Relaxed point defects in Sr3Ag2As3 (Cmcm)

Each is one defect in a periodic cell, named by the atoms that it adds and removes. Nearby atoms may have rearranged, and its site needn't be the most stable one. Unless it was free, the lattice is the bulk crystal's, which may come from another functional.

One Ag vacancy (Ag11As18Sr18), relaxed in r2SCAN:
47
Lattice="0 -7.7235 8.3793 -6.669 -11.5852 0 6.669 -11.5852 0" pbc="T T T"
Sr -2.083 -19.307 0.006
Sr 0.001 -15.442 0.009
Sr -6.655 -11.583 0
Sr 2.097 -11.579 0.001
Sr -2.108 -3.875 0.003
Sr 2.098 -3.864 0.01
Sr 2.185 -19.363 0.062
Sr -2.104 -11.503 0.059
Sr -0.077 -7.757 0.064
As 0.013 -17.992 2.096
Ag -2.244 -16.71 2.098
Ag 2.279 -16.71 2.094
As -2.219 -14.141 2.098
As 2.182 -14.122 2.093
Ag -4.436 -12.83 2.098
Ag 4.417 -12.849 2.092
As -4.45 -10.289 2.098
As 0.032 -10.284 2.095
As 4.515 -10.272 2.091
Ag 2.26 -9.011 2.094
As -2.214 -6.427 2.097
As 2.219 -6.433 2.095
As -0.01 -2.584 2.095
Sr 2.182 -19.358 4.124
Sr -2.098 -11.509 4.128
Sr -0.071 -7.757 4.121
Sr 0.002 -23.164 4.186
Sr -2.086 -19.311 4.187
Sr 4.557 -15.452 4.188
Sr -4.574 -15.447 4.186
Sr 0.007 -15.447 4.192
Sr 2.103 -11.587 4.189
As 0.005 -28.329 6.282
As -2.205 -24.475 6.288
As 2.18 -24.487 6.29
Ag -2.247 -21.889 6.31
Ag 2.249 -21.908 6.283
As -4.482 -20.623 6.278
As 0.002 -20.589 6.288
As 4.48 -20.623 6.285
Ag -4.427 -18.055 6.254
Ag 4.418 -18.043 6.284
As -2.2 -16.755 6.282
As 2.184 -16.765 6.288
Ag -2.258 -14.17 6.261
Ag 2.236 -14.193 6.318
As -0.009 -12.882 6.285
